Relaxed structures from a DFT study of Nb on Ru's site at the coherent twin boundary on (10-11) in Ru (P63/mmc)

They can include metastable forms and reference structures, such as a clean host or a free molecule. Learned potentials proposed many of the starting structures, and made any amorphous part.

A guest at one site (NbRu251), relaxed in r2SCAN:
252
Lattice="0 -9.7272 0 9.465 4.8636 0 0 0 37.0777" pbc="T T T"
Ru 0 -4.649 0.797
Ru 2.704 -4.649 0.797
Ru 5.409 -4.648 0.798
Ru 8.113 -4.647 0.798
Ru 1.352 0.217 0.798
Ru 4.056 0.217 0.798
Ru 6.76 0.216 0.798
Ru 0.001 -7.268 1.139
Ru 2.704 -7.268 1.139
Ru 1.352 -2.404 1.138
Ru 4.056 -2.403 1.14
Ru 6.762 -2.402 1.137
Ru 5.407 2.461 1.137
Ru 8.113 2.461 1.14
Ru 1.352 -5.771 2.849
Ru 4.057 -5.772 2.842
Ru 6.759 -5.773 2.846
Ru 0 -0.909 2.841
Ru 2.704 -0.909 2.841
Ru 5.41 -0.91 2.846
Ru 8.113 -0.908 2.842
Ru 1.352 -8.396 3.192
Ru 2.706 -3.528 3.189
Ru 5.407 -3.531 3.194
Ru 8.11 -3.53 3.191
Ru 4.059 1.333 3.191
Ru 6.763 1.333 3.194
Ru 9.463 1.335 3.189
Ru 2.707 -6.911 4.909
Ru 5.409 -6.906 4.913
Ru 1.352 -2.043 4.915
Ru 4.056 -2.043 4.908
Ru 6.76 -2.043 4.913
Ru 9.462 -2.048 4.909
Ru 8.113 2.821 4.908
Ru 1.352 -4.659 5.244
Ru 4.056 -4.654 5.23
Ru 6.765 -4.659 5.235
Ru 9.454 -4.673 5.227
Ru 2.715 0.191 5.227
Ru 5.404 0.205 5.235
Ru 8.114 0.21 5.23
Ru 1.352 -8.04 6.911
Ru 0 -3.164 6.938
Ru 2.705 -3.164 6.938
Ru 5.41 -3.168 6.934
Ru 8.117 -3.165 6.939
Ru 4.052 1.699 6.939
Ru 6.76 1.695 6.934
Ru 2.741 -5.73 7.298
Ru 5.414 -5.749 7.326
Ru 1.352 -0.879 7.339
Ru 4.057 -0.883 7.314
Ru 6.755 -0.885 7.326
Ru 9.428 -0.866 7.298
Ru 8.112 3.98 7.314
Nb 1.352 -6.96 9.217
Ru 4.085 -6.941 9.217
Ru 1.352 -4.277 9.217
Ru 4.048 -4.335 9.217
Ru 6.756 -4.323 9.217
Ru 9.445 -4.345 9.217
Ru 2.717 -2.084 9.217
Ru 5.392 -2.083 9.217
Ru 8.085 -2.078 9.217
Ru 2.724 0.518 9.217
Ru 5.413 0.54 9.217
Ru 8.121 0.529 9.217
Ru 6.777 2.781 9.217
Ru 9.452 2.779 9.217
Ru 2.741 -5.73 11.136
Ru 5.414 -5.749 11.108
Ru 1.352 -0.879 11.095
Ru 4.057 -0.883 11.12
Ru 6.755 -0.885 11.108
Ru 9.428 -0.866 11.136
Ru 8.112 3.98 11.12
Ru 1.352 -8.04 11.522
Ru 0 -3.164 11.495
Ru 2.705 -3.164 11.495
Ru 5.41 -3.168 11.5
Ru 8.117 -3.165 11.495
Ru 4.052 1.699 11.495
Ru 6.76 1.695 11.5
Ru 1.352 -4.659 13.19
Ru 4.056 -4.654 13.203
Ru 6.765 -4.659 13.199
Ru 9.454 -4.673 13.206
Ru 2.715 0.191 13.206
Ru 5.404 0.205 13.199
Ru 8.114 0.21 13.203
Ru 2.707 -6.911 13.524
Ru 5.409 -6.906 13.52
Ru 1.352 -2.043 13.518
Ru 4.056 -2.043 13.526
Ru 6.76 -2.043 13.52
Ru 9.462 -2.048 13.524
Ru 8.113 2.821 13.526
Ru 1.352 -8.396 15.241
Ru 2.706 -3.528 15.245
Ru 5.407 -3.531 15.24
Ru 8.11 -3.53 15.243
Ru 4.059 1.333 15.243
Ru 6.763 1.333 15.24
Ru 9.463 1.335 15.245
Ru 1.352 -5.771 15.585
Ru 4.057 -5.772 15.591
Ru 6.759 -5.773 15.587
Ru 0 -0.909 15.593
Ru 2.704 -0.909 15.593
Ru 5.41 -0.91 15.587
Ru 8.113 -0.908 15.591
Ru 0.001 -7.268 17.294
Ru 2.704 -7.268 17.294
Ru 1.352 -2.404 17.296
Ru 4.056 -2.403 17.294
Ru 6.762 -2.402 17.297
Ru 5.407 2.461 17.297
Ru 8.113 2.461 17.294
Ru 0 -4.649 17.636
Ru 2.704 -4.649 17.636
Ru 5.409 -4.648 17.635
Ru 8.113 -4.647 17.635
Ru 1.352 0.217 17.635
Ru 4.056 0.217 17.635
Ru 6.76 0.216 17.635
Ru 1.352 -6.138 19.349
Ru 4.057 -6.138 19.347
Ru 6.761 -6.138 19.349
Ru 0 -1.275 19.348
Ru 2.704 -1.275 19.348
Ru 5.408 -1.274 19.349
Ru 8.112 -1.275 19.347
Ru 0 -8.383 19.69
Ru 1.352 -3.519 19.689
Ru 4.056 -3.519 19.689
Ru 6.76 -3.518 19.69
Ru 2.705 1.345 19.69
Ru 5.409 1.345 19.69
Ru 8.113 1.344 19.689
Ru 0 -5.013 21.395
Ru 2.704 -5.013 21.395
Ru 5.408 -5.013 21.396
Ru 8.113 -5.014 21.395
Ru 4.057 -0.15 21.395
Ru 1.352 -0.15 21.396
Ru 6.761 -0.15 21.396
Ru 1.352 -7.255 21.742
Ru 4.056 -7.256 21.741
Ru 0 -2.392 21.742
Ru 2.704 -2.392 21.742
Ru 5.408 -2.392 21.742
Ru 8.113 -2.392 21.741
Ru 6.761 2.471 21.742
Ru 0 -8.742 23.461
Ru 1.352 -3.878 23.461
Ru 4.057 -3.878 23.461
Ru 6.761 -3.878 23.461
Ru 2.704 0.986 23.461
Ru 5.409 0.985 23.461
Ru 8.113 0.985 23.461
Ru 0 -6.125 23.782
Ru 2.704 -6.125 23.782
Ru 5.409 -6.124 23.782
Ru 1.352 -1.261 23.782
Ru 4.057 -1.261 23.782
Ru 6.761 -1.261 23.782
Ru 8.113 3.603 23.782
Ru 1.352 -7.614 25.48
Ru 4.056 -7.614 25.48
Ru 0 -2.751 25.48
Ru 2.704 -2.751 25.48
Ru 5.409 -2.751 25.48
Ru 8.113 -2.751 25.48
Ru 6.761 2.113 25.48
Ru 1.352 -5.036 25.87
Ru 4.056 -5.036 25.87
Ru 6.761 -5.036 25.87
Ru 0 -0.173 25.87
Ru 2.704 -0.173 25.87
Ru 5.408 -0.173 25.87
Ru 8.113 -0.173 25.87
Ru 1.352 -8.706 27.756
Ru 0 -6.466 27.756
Ru 2.704 -6.466 27.756
Ru 5.409 -6.466 27.756
Ru 0 -3.843 27.756
Ru 2.705 -3.843 27.756
Ru 5.408 -3.842 27.756
Ru 8.113 -3.842 27.756
Ru 1.352 -1.603 27.756
Ru 4.056 -1.602 27.756
Ru 6.761 -1.602 27.756
Ru 4.056 1.021 27.756
Ru 6.761 1.021 27.756
Ru 8.113 3.261 27.756
Ru 1.352 -5.036 29.641
Ru 4.056 -5.036 29.641
Ru 6.761 -5.036 29.641
Ru 0 -0.173 29.641
Ru 2.704 -0.173 29.641
Ru 5.408 -0.173 29.641
Ru 8.113 -0.173 29.641
Ru 1.352 -7.614 30.031
Ru 4.056 -7.614 30.031
Ru 0 -2.751 30.031
Ru 2.704 -2.751 30.031
Ru 5.409 -2.751 30.031
Ru 8.113 -2.751 30.031
Ru 6.761 2.113 30.031
Ru 0 -6.125 31.729
Ru 2.704 -6.125 31.729
Ru 5.409 -6.124 31.729
Ru 1.352 -1.261 31.729
Ru 4.057 -1.261 31.73
Ru 6.761 -1.261 31.729
Ru 8.113 3.603 31.73
Ru 0 -8.742 32.05
Ru 1.352 -3.878 32.05
Ru 4.057 -3.878 32.05
Ru 6.761 -3.878 32.05
Ru 2.704 0.986 32.05
Ru 5.409 0.985 32.05
Ru 8.113 0.985 32.05
Ru 1.352 -7.255 33.77
Ru 4.056 -7.256 33.77
Ru 0 -2.392 33.769
Ru 2.704 -2.392 33.769
Ru 5.408 -2.392 33.769
Ru 8.113 -2.392 33.77
Ru 6.761 2.471 33.769
Ru 0 -5.013 34.116
Ru 2.704 -5.013 34.116
Ru 5.408 -5.013 34.115
Ru 8.113 -5.014 34.116
Ru 4.057 -0.15 34.116
Ru 1.352 -0.15 34.116
Ru 6.761 -0.15 34.115
Ru 0 -8.383 35.821
Ru 1.352 -3.519 35.822
Ru 4.056 -3.519 35.822
Ru 6.76 -3.518 35.821
Ru 2.705 1.345 35.821
Ru 5.409 1.345 35.821
Ru 8.113 1.344 35.822
Ru 1.352 -6.138 36.162
Ru 4.057 -6.138 36.164
Ru 6.761 -6.138 36.162
Ru 0 -1.275 36.163
Ru 2.704 -1.275 36.163
Ru 5.408 -1.274 36.162
Ru 8.112 -1.275 36.164

A guest at one site (NbRu251), relaxed in r2SCAN:
252
Lattice="0 -9.7272 0 9.465 4.8636 0 0 0 37.0777" pbc="T T T"
Ru 0 -4.648 0.797
Ru 2.704 -4.648 0.797
Ru 5.409 -4.648 0.797
Ru 8.114 -4.647 0.796
Ru 1.352 0.216 0.798
Ru 4.056 0.216 0.798
Ru 6.76 0.216 0.796
Ru 0.001 -7.267 1.139
Ru 2.704 -7.266 1.139
Ru 1.352 -2.403 1.139
Ru 4.056 -2.403 1.139
Ru 6.762 -2.404 1.138
Ru 5.408 2.46 1.139
Ru 8.112 2.46 1.138
Ru 1.352 -5.771 2.842
Ru 4.056 -5.771 2.842
Ru 6.76 -5.775 2.849
Ru 2.704 -0.906 2.847
Ru 5.41 -0.909 2.843
Ru 8.114 -0.911 2.849
Ru 9.464 3.955 2.843
Ru 1.352 -8.393 3.192
Ru -0.001 -3.532 3.19
Ru 2.704 -3.53 3.192
Ru 5.409 -3.532 3.19
Ru 8.109 -3.531 3.19
Ru 4.057 1.334 3.192
Ru 6.764 1.333 3.19
Ru 2.704 -6.903 4.916
Ru 5.416 -6.905 4.908
Ru 1.353 -2.049 4.901
Ru 4.055 -2.049 4.901
Ru 6.758 -2.046 4.91
Ru 9.458 -2.041 4.908
Ru 8.116 2.818 4.91
Ru 0.001 -9.522 5.231
Ru 1.35 -4.661 5.233
Ru 4.059 -4.661 5.233
Ru 6.766 -4.659 5.235
Ru 2.704 0.205 5.239
Ru 5.408 0.205 5.231
Ru 8.107 0.205 5.235
Ru 1.349 -8.024 6.922
Ru 2.704 -3.157 6.928
Ru 5.41 -3.177 6.942
Ru 8.117 -3.169 6.941
Ru 4.059 1.703 6.922
Ru 6.756 1.694 6.941
Ru 9.464 1.687 6.942
Ru 2.704 -5.755 7.334
Ru 5.41 -5.745 7.319
Ru 1.335 -0.903 7.296
Ru 4.074 -0.903 7.296
Ru 6.762 -0.887 7.324
Ru 9.464 -0.881 7.319
Ru 8.111 3.977 7.324
Ru 1.342 -6.924 9.217
Ru 4.067 -6.924 9.217
Ru 1.329 -4.312 9.217
Ru 4.08 -4.312 9.217
Ru 6.744 -4.309 9.217
Ru 9.433 -4.318 9.217
Ru 0.009 -2.062 9.217
Ru 2.704 -2.115 9.217
Ru 5.399 -2.062 9.217
Ru 8.11 -2.069 9.217
Nb 2.704 0.54 9.217
Ru 5.441 0.545 9.217
Ru 8.129 0.555 9.217
Ru 6.764 2.794 9.217
Ru 2.704 -5.755 11.099
Ru 5.41 -5.745 11.114
Ru 1.335 -0.903 11.137
Ru 4.074 -0.903 11.137
Ru 6.762 -0.887 11.11
Ru 9.464 -0.881 11.114
Ru 8.111 3.977 11.11
Ru 1.349 -8.024 11.511
Ru 2.704 -3.157 11.506
Ru 5.41 -3.177 11.492
Ru 8.117 -3.169 11.493
Ru 4.059 1.703 11.511
Ru 6.756 1.694 11.493
Ru 9.464 1.687 11.492
Ru 0.001 -9.522 13.203
Ru 1.35 -4.661 13.201
Ru 4.059 -4.661 13.201
Ru 6.766 -4.659 13.199
Ru 2.704 0.205 13.194
Ru 5.408 0.205 13.203
Ru 8.107 0.205 13.199
Ru 2.704 -6.903 13.517
Ru 5.416 -6.905 13.526
Ru 1.353 -2.049 13.533
Ru 4.055 -2.049 13.533
Ru 6.758 -2.046 13.524
Ru 9.458 -2.041 13.526
Ru 8.116 2.818 13.524
Ru 1.352 -8.393 15.242
Ru -0.001 -3.532 15.244
Ru 2.704 -3.53 15.242
Ru 5.409 -3.532 15.244
Ru 8.109 -3.531 15.244
Ru 4.057 1.334 15.242
Ru 6.764 1.333 15.244
Ru 1.352 -5.771 15.591
Ru 4.056 -5.771 15.591
Ru 6.76 -5.775 15.585
Ru 2.704 -0.906 15.587
Ru 5.41 -0.909 15.59
Ru 8.114 -0.911 15.585
Ru 9.464 3.955 15.59
Ru 0.001 -7.267 17.295
Ru 2.704 -7.266 17.294
Ru 1.352 -2.403 17.295
Ru 4.056 -2.403 17.295
Ru 6.762 -2.404 17.295
Ru 5.408 2.46 17.295
Ru 8.112 2.46 17.295
Ru 0 -4.648 17.636
Ru 2.704 -4.648 17.637
Ru 5.409 -4.648 17.636
Ru 8.114 -4.647 17.637
Ru 1.352 0.216 17.635
Ru 4.056 0.216 17.635
Ru 6.76 0.216 17.637
Ru 1.352 -6.139 19.348
Ru 4.057 -6.139 19.348
Ru 6.761 -6.138 19.348
Ru 0.001 -1.275 19.348
Ru 2.704 -1.274 19.347
Ru 5.408 -1.275 19.348
Ru 8.113 -1.274 19.348
Ru -0.001 -8.383 19.688
Ru 1.352 -3.519 19.689
Ru 4.056 -3.519 19.689
Ru 6.76 -3.519 19.69
Ru 2.704 1.344 19.69
Ru 5.409 1.344 19.688
Ru 8.114 1.345 19.69
Ru 0 -5.014 21.395
Ru 2.704 -5.014 21.395
Ru 5.408 -5.014 21.395
Ru 8.113 -5.014 21.395
Ru 1.352 -0.15 21.395
Ru 4.057 -0.15 21.395
Ru 6.761 -0.15 21.395
Ru 1.353 -7.256 21.742
Ru 4.056 -7.256 21.742
Ru 0 -2.392 21.741
Ru 2.704 -2.392 21.742
Ru 5.409 -2.392 21.741
Ru 8.113 -2.392 21.742
Ru 6.76 2.471 21.742
Ru 0 -8.742 23.461
Ru 1.352 -3.878 23.461
Ru 4.057 -3.878 23.461
Ru 6.761 -3.878 23.461
Ru 2.704 0.985 23.461
Ru 5.408 0.985 23.461
Ru 8.113 0.985 23.461
Ru 0 -6.125 23.782
Ru 2.704 -6.125 23.782
Ru 5.409 -6.125 23.782
Ru 1.352 -1.261 23.782
Ru 4.056 -1.261 23.782
Ru 6.761 -1.261 23.782
Ru 8.113 3.603 23.782
Ru 1.352 -7.614 25.48
Ru 4.057 -7.614 25.48
Ru 0 -2.751 25.48
Ru 2.704 -2.75 25.48
Ru 5.408 -2.751 25.48
Ru 8.113 -2.751 25.48
Ru 6.761 2.113 25.48
Ru 1.352 -5.036 25.87
Ru 4.056 -5.036 25.87
Ru 6.761 -5.036 25.87
Ru 0 -0.173 25.87
Ru 2.704 -0.173 25.87
Ru 5.409 -0.173 25.87
Ru 8.113 -0.173 25.87
Ru 1.352 -8.706 27.756
Ru 0 -6.466 27.756
Ru 2.704 -6.466 27.756
Ru 5.408 -6.466 27.756
Ru 0 -3.842 27.756
Ru 2.704 -3.843 27.756
Ru 5.408 -3.842 27.756
Ru 8.113 -3.843 27.756
Ru 1.352 -1.602 27.756
Ru 4.056 -1.602 27.756
Ru 6.761 -1.602 27.756
Ru 4.056 1.021 27.756
Ru 6.761 1.021 27.756
Ru 8.112 3.261 27.756
Ru 1.352 -5.036 29.641
Ru 4.056 -5.036 29.641
Ru 6.761 -5.036 29.641
Ru 0 -0.173 29.641
Ru 2.704 -0.173 29.641
Ru 5.409 -0.173 29.641
Ru 8.113 -0.173 29.641
Ru 1.352 -7.614 30.031
Ru 4.057 -7.614 30.031
Ru 0 -2.751 30.031
Ru 2.704 -2.75 30.031
Ru 5.408 -2.751 30.031
Ru 8.113 -2.751 30.031
Ru 6.761 2.113 30.031
Ru 0 -6.125 31.729
Ru 2.704 -6.125 31.729
Ru 5.409 -6.125 31.729
Ru 1.352 -1.261 31.729
Ru 4.056 -1.261 31.729
Ru 6.761 -1.261 31.729
Ru 8.113 3.603 31.729
Ru 0 -8.742 32.05
Ru 1.352 -3.878 32.05
Ru 4.057 -3.878 32.05
Ru 6.761 -3.878 32.05
Ru 5.408 0.985 32.05
Ru 8.113 0.985 32.05
Ru 2.704 0.985 32.05
Ru 1.353 -7.256 33.769
Ru 4.056 -7.256 33.769
Ru 0 -2.392 33.77
Ru 2.704 -2.392 33.77
Ru 5.409 -2.392 33.77
Ru 8.113 -2.392 33.769
Ru 6.76 2.471 33.769
Ru 0 -5.014 34.116
Ru 2.704 -5.014 34.116
Ru 5.408 -5.014 34.116
Ru 8.113 -5.014 34.116
Ru 1.352 -0.15 34.116
Ru 4.057 -0.15 34.116
Ru 6.761 -0.15 34.116
Ru -0.001 -8.383 35.823
Ru 1.352 -3.519 35.822
Ru 4.056 -3.519 35.822
Ru 6.76 -3.519 35.821
Ru 2.704 1.344 35.821
Ru 5.409 1.344 35.823
Ru 8.114 1.345 35.821
Ru 1.352 -6.139 36.163
Ru 4.057 -6.139 36.163
Ru 6.761 -6.138 36.163
Ru 0.001 -1.275 36.163
Ru 2.704 -1.274 36.164
Ru 5.408 -1.275 36.163
Ru 8.113 -1.274 36.163

A guest at one site (NbRu251), relaxed in r2SCAN:
252
Lattice="0 -9.7272 0 9.465 4.8636 0 0 0 37.0777" pbc="T T T"
Ru 0 -4.647 0.794
Ru 2.704 -4.648 0.8
Ru 5.409 -4.647 0.794
Ru 8.112 -4.649 0.797
Ru 1.352 0.216 0.794
Ru 4.056 0.216 0.794
Ru 6.762 0.215 0.797
Ru 2.704 -7.267 1.138
Ru 1.351 -2.402 1.136
Ru 4.058 -2.402 1.136
Ru 6.759 -2.403 1.14
Ru 9.463 -2.402 1.137
Ru 5.411 2.461 1.137
Ru 8.115 2.46 1.14
Ru 1.35 -5.775 2.842
Ru 4.058 -5.775 2.842
Ru 6.761 -5.769 2.846
Ru 0 -0.904 2.843
Ru 2.704 -0.906 2.848
Ru 5.409 -0.904 2.843
Ru 8.113 -0.906 2.846
Ru 1.344 -8.402 3.188
Ru 2.704 -3.524 3.196
Ru 5.41 -3.524 3.183
Ru 8.116 -3.527 3.192
Ru 4.064 1.326 3.188
Ru 6.757 1.336 3.192
Ru 9.463 1.34 3.183
Ru 0.005 -6.909 4.921
Ru 2.704 -6.918 4.894
Ru 5.404 -6.909 4.921
Ru 1.349 -2.037 4.913
Ru 4.059 -2.037 4.913
Ru 6.761 -2.046 4.915
Ru 8.113 2.817 4.915
Ru 1.33 -4.652 5.219
Ru 4.078 -4.652 5.219
Ru 6.757 -4.661 5.236
Ru 9.462 -4.663 5.223
Ru 2.704 0.218 5.249
Ru 5.412 0.201 5.223
Ru 8.117 0.202 5.236
Ru 1.33 -8.053 6.944
Ru 0.004 -3.175 6.941
Ru 5.404 -3.175 6.941
Ru 8.107 -3.172 6.937
Ru 2.704 -3.12 6.929
Ru 4.078 1.674 6.944
Ru 6.766 1.692 6.937
Nb 2.704 -5.708 7.315
Ru 5.442 -5.746 7.32
Ru 1.338 -0.884 7.336
Ru 4.07 -0.884 7.336
Ru 6.751 -0.885 7.331
Ru 9.432 -0.883 7.32
Ru 8.123 3.978 7.331
Ru 0.001 -9.189 9.218
Ru 1.345 -6.952 9.235
Ru 4.064 -6.952 9.235
Ru 6.76 -4.319 9.222
Ru 2.704 -2.072 9.222
Ru 5.414 -2.075 9.219
Ru 8.111 -2.083 9.22
Ru 5.407 0.538 9.218
Ru 8.113 0.544 9.222
Ru 2.704 0.558 9.22
Ru 6.762 2.781 9.22
Ru 9.459 2.788 9.219
Ru 1.346 -4.299 9.27
Ru 4.062 -4.299 9.27
Ru 2.704 -5.746 11.101
Ru 5.413 -5.748 11.114
Ru 1.354 -0.889 11.111
Ru 4.055 -0.889 11.111
Ru 6.763 -0.889 11.113
Ru 9.46 -0.884 11.114
Ru 8.11 3.975 11.113
Ru 1.354 -8.04 11.51
Ru 2.704 -3.169 11.493
Ru 5.413 -3.168 11.502
Ru 8.115 -3.173 11.502
Ru 4.055 1.687 11.51
Ru 6.759 1.691 11.502
Ru 9.461 1.695 11.502
Ru 1.352 -4.661 13.2
Ru 4.056 -4.661 13.2
Ru 6.762 -4.663 13.201
Ru 9.462 -4.662 13.202
Ru 2.704 0.205 13.197
Ru 5.412 0.202 13.202
Ru 8.112 0.2 13.201
Ru 0 -6.909 13.522
Ru 2.704 -6.907 13.52
Ru 5.409 -6.909 13.522
Ru 1.352 -2.042 13.524
Ru 4.057 -2.042 13.524
Ru 6.76 -2.047 13.52
Ru 8.113 2.817 13.52
Ru 1.352 -8.394 15.241
Ru 0.001 -3.531 15.241
Ru 2.704 -3.53 15.24
Ru 5.408 -3.531 15.241
Ru 8.112 -3.531 15.241
Ru 4.057 1.333 15.241
Ru 6.761 1.333 15.241
Ru 1.352 -5.773 15.588
Ru 4.056 -5.773 15.588
Ru 6.76 -5.772 15.589
Ru 0 -0.909 15.587
Ru 2.704 -0.908 15.585
Ru 5.409 -0.909 15.587
Ru 8.113 -0.909 15.589
Ru 0 -7.267 17.294
Ru 2.704 -7.267 17.293
Ru 1.352 -2.405 17.293
Ru 4.057 -2.405 17.293
Ru 6.761 -2.404 17.293
Ru 5.408 2.46 17.294
Ru 8.113 2.46 17.293
Ru 0 -4.649 17.634
Ru 2.704 -4.648 17.635
Ru 5.409 -4.649 17.634
Ru 8.113 -4.649 17.635
Ru 1.352 0.215 17.635
Ru 4.056 0.215 17.635
Ru 6.76 0.215 17.635
Ru 1.352 -6.138 19.347
Ru 4.057 -6.138 19.347
Ru 6.761 -6.138 19.347
Ru 0.001 -1.275 19.347
Ru 2.704 -1.275 19.347
Ru 5.408 -1.275 19.347
Ru 8.113 -1.275 19.347
Ru 0 -8.383 19.687
Ru 1.352 -3.519 19.688
Ru 4.056 -3.519 19.688
Ru 6.76 -3.519 19.688
Ru 2.704 1.344 19.688
Ru 5.408 1.344 19.687
Ru 8.113 1.344 19.688
Ru 0 -5.014 21.394
Ru 2.704 -5.014 21.394
Ru 5.408 -5.014 21.394
Ru 8.113 -5.014 21.394
Ru 1.352 -0.151 21.394
Ru 4.057 -0.151 21.394
Ru 6.761 -0.15 21.394
Ru 1.352 -7.256 21.74
Ru 4.056 -7.256 21.74
Ru 0 -2.393 21.74
Ru 2.704 -2.393 21.74
Ru 5.409 -2.393 21.74
Ru 8.113 -2.393 21.74
Ru 6.761 2.471 21.74
Ru 0 -8.742 23.46
Ru 1.352 -3.878 23.46
Ru 4.056 -3.878 23.46
Ru 6.761 -3.878 23.46
Ru 2.704 0.986 23.46
Ru 5.408 0.985 23.46
Ru 8.113 0.985 23.46
Ru 0 -6.125 23.78
Ru 2.704 -6.125 23.78
Ru 5.409 -6.125 23.78
Ru 1.352 -1.261 23.781
Ru 4.056 -1.261 23.781
Ru 6.761 -1.261 23.78
Ru 8.113 3.603 23.78
Ru 1.352 -7.614 25.479
Ru 4.056 -7.614 25.479
Ru 0 -2.751 25.478
Ru 2.704 -2.751 25.479
Ru 5.408 -2.751 25.478
Ru 8.113 -2.751 25.479
Ru 6.761 2.113 25.479
Ru 1.352 -5.036 25.869
Ru 4.056 -5.036 25.869
Ru 6.761 -5.037 25.869
Ru 0 -0.173 25.869
Ru 2.704 -0.173 25.869
Ru 5.409 -0.173 25.869
Ru 8.113 -0.173 25.869
Ru 1.352 -8.706 27.754
Ru 0 -6.466 27.754
Ru 2.704 -6.466 27.755
Ru 5.408 -6.466 27.754
Ru 0 -3.842 27.754
Ru 2.704 -3.842 27.754
Ru 5.408 -3.842 27.754
Ru 8.113 -3.843 27.754
Ru 1.352 -1.602 27.754
Ru 4.056 -1.602 27.754
Ru 6.761 -1.602 27.754
Ru 4.057 1.021 27.754
Ru 6.761 1.021 27.754
Ru 8.113 3.261 27.754
Ru 1.352 -5.037 29.64
Ru 4.056 -5.037 29.64
Ru 6.761 -5.036 29.64
Ru 0 -0.173 29.64
Ru 2.704 -0.173 29.639
Ru 5.409 -0.173 29.64
Ru 8.113 -0.173 29.64
Ru 1.352 -7.615 30.03
Ru 4.056 -7.615 30.03
Ru 0 -2.751 30.03
Ru 2.704 -2.751 30.03
Ru 5.409 -2.751 30.03
Ru 8.113 -2.751 30.03
Ru 6.761 2.113 30.03
Ru 0 -6.124 31.728
Ru 2.704 -6.124 31.728
Ru 5.408 -6.124 31.728
Ru 1.352 -1.261 31.728
Ru 4.057 -1.261 31.728
Ru 6.761 -1.261 31.728
Ru 8.113 3.603 31.728
Ru 0 -8.742 32.049
Ru 1.352 -3.878 32.049
Ru 4.056 -3.878 32.049
Ru 6.761 -3.878 32.048
Ru 2.704 0.986 32.048
Ru 5.409 0.985 32.049
Ru 8.113 0.986 32.048
Ru 1.352 -7.256 33.768
Ru 4.057 -7.256 33.768
Ru 0 -2.392 33.769
Ru 2.704 -2.392 33.767
Ru 5.409 -2.392 33.769
Ru 8.113 -2.392 33.768
Ru 6.761 2.472 33.768
Ru -0.001 -5.014 34.115
Ru 2.704 -5.013 34.114
Ru 5.409 -5.014 34.115
Ru 8.113 -5.014 34.114
Ru 1.352 -0.151 34.115
Ru 4.057 -0.151 34.115
Ru 6.761 -0.15 34.114
Ru 0 -8.382 35.821
Ru 1.353 -3.52 35.82
Ru 4.056 -3.52 35.82
Ru 6.761 -3.519 35.821
Ru 2.704 1.345 35.82
Ru 5.409 1.345 35.821
Ru 8.112 1.345 35.821
Ru 1.352 -6.139 36.163
Ru 4.056 -6.139 36.163
Ru 6.76 -6.137 36.16
Ru 0 -1.275 36.162
Ru 2.704 -1.275 36.16
Ru 5.408 -1.275 36.162
Ru 8.114 -1.274 36.16
